Relaxed structures: Pm-3m ScPt3(100) on Pm-3m YPt3(100)

1 cell of ScPt3(100) on 1 of YPt3(100), with [001] along [010]; the film is strained by +2.9% and +2.9% in the plane and −2.8% along its normal. The learned potential PET-MAD placed the film on the substrate, for up to three pairs of terminations. DFT then relaxed up to 6 Å on each side of the interface, with the rest of the substrate held and the rest of the film rigid, and the same atoms of each slab alone.

The interface (18 Pt, 3 Sc and 3 Y atoms), relaxed in r2SCAN+rVV10:
24
Lattice="4.0882 0 0 0 4.0882 0 0 0 35.84" pbc="T T F"
Y 4.087 0.001 7.043
Pt 2.041 2.045 7.351
Pt 2.043 0.003 9.234
Pt 0 2.045 9.236
Y 0 0 11.295
Pt 2.045 2.046 11.318
Pt 0 2.044 13.338
Pt 2.044 4.088 13.339
Pt 2.044 2.044 15.378
Y 0 4.086 15.371
Pt 0.003 2.044 17.428
Pt 2.046 4.088 17.428
Pt 2.046 2.044 19.328
Sc 0 4.085 19.319
Pt 2.048 0 21.238
Pt 0.004 2.043 21.238
Pt 2.047 2.044 23.149
Sc 0.002 4.086 23.153
Pt 2.046 0 25.051
Pt 0.003 2.045 25.052
Sc 0.007 0.002 27.024
Pt 2.046 2.043 26.957
Pt 0.003 2.045 28.797
Pt 2.048 4.087 28.797

The strained slab of Pm-3m ScPt3(100) alone (9 Pt and 3 Sc atoms), relaxed in r2SCAN+rVV10:
12
Lattice="4.0882 0 0 0 4.0882 0 0 0 23.04" pbc="T T F"
Sc 0.003 0 6.83
Pt 2.047 2.044 6.848
Pt 2.047 0 8.681
Pt 0.003 2.044 8.681
Sc 0.003 0 10.634
Pt 2.047 2.044 10.607
Pt 2.046 0 12.522
Pt 0.003 2.045 12.523
Pt 2.046 2.043 14.428
Sc 0.007 0.002 14.495
Pt 0.003 2.045 16.268
Pt 2.048 4.087 16.268

The interface (18 Pt, 3 Sc and 3 Y atoms), relaxed in r2SCAN+rVV10:
24
Lattice="4.0882 0 0 0 4.0882 0 0 0 35.84" pbc="T T F"
Pt 4.086 2.045 7.051
Pt 2.044 4.087 7.051
Y 0.001 0 9.003
Pt 2.043 2.044 9.024
Pt 4.088 2.044 11.054
Pt 2.043 4.086 11.054
Pt 2.043 2.042 13.084
Y 4.087 4.087 13.091
Pt 4.088 2.042 15.114
Pt 2.043 4.086 15.113
Y 4.087 4.085 17.14
Pt 2.043 2.041 17.157
Pt 4.087 2.041 19.204
Pt 2.043 4.085 19.204
Pt 2.043 2.041 21.105
Sc 4.087 4.085 21.085
Pt 4.088 2.04 23.015
Pt 2.043 4.085 23.015
Pt 2.045 2.041 24.933
Sc 4.084 4.084 24.93
Pt 0.002 2.041 26.88
Pt 2.043 4.086 26.88
Pt 2.044 2.039 28.745
Sc 4.088 4.085 28.791

The strained slab of Pm-3m ScPt3(100) alone (9 Pt and 3 Sc atoms), relaxed in r2SCAN+rVV10:
12
Lattice="4.0882 0 0 0 4.0882 0 0 0 23.04" pbc="T T F"
Pt 4.088 2.039 6.784
Pt 2.043 4.083 6.784
Sc 4.087 4.083 8.534
Pt 2.043 2.039 8.611
Pt 4.088 2.039 10.504
Pt 2.043 4.083 10.504
Pt 2.045 2.04 12.411
Sc 4.084 4.082 12.407
Pt 0.002 2.039 14.357
Pt 2.043 4.085 14.357
Pt 2.044 2.038 16.223
Sc 4.088 4.083 16.269

The interface (18 Pt, 3 Sc and 3 Y atoms), relaxed in r2SCAN+rVV10:
24
Lattice="4.0882 0 0 0 4.0882 0 0 0 35.84" pbc="T T F"
Y 4.087 0.001 6.983
Pt 2.041 2.045 7.291
Pt 2.043 0.003 9.174
Pt 0 2.045 9.175
Y 0 0 11.235
Pt 2.045 2.046 11.258
Pt 2.044 0.001 13.28
Pt 0 2.045 13.279
Y 4.087 0 15.299
Pt 2.043 2.044 15.33
Pt 2.042 0 17.303
Pt 4.087 2.044 17.375
Pt 2.042 2.044 19.236
Pt 4.086 0 19.287
Sc 2.042 0 21.147
Pt 4.086 2.044 21.143
Pt 4.085 0 23.055
Pt 2.042 2.044 23.058
Pt 0 2.045 24.964
Sc 2.039 4.087 24.96
Pt 4.086 0.001 26.91
Pt 2.045 2.044 26.91
Sc 2.042 0 28.822
Pt 4.087 2.042 28.775
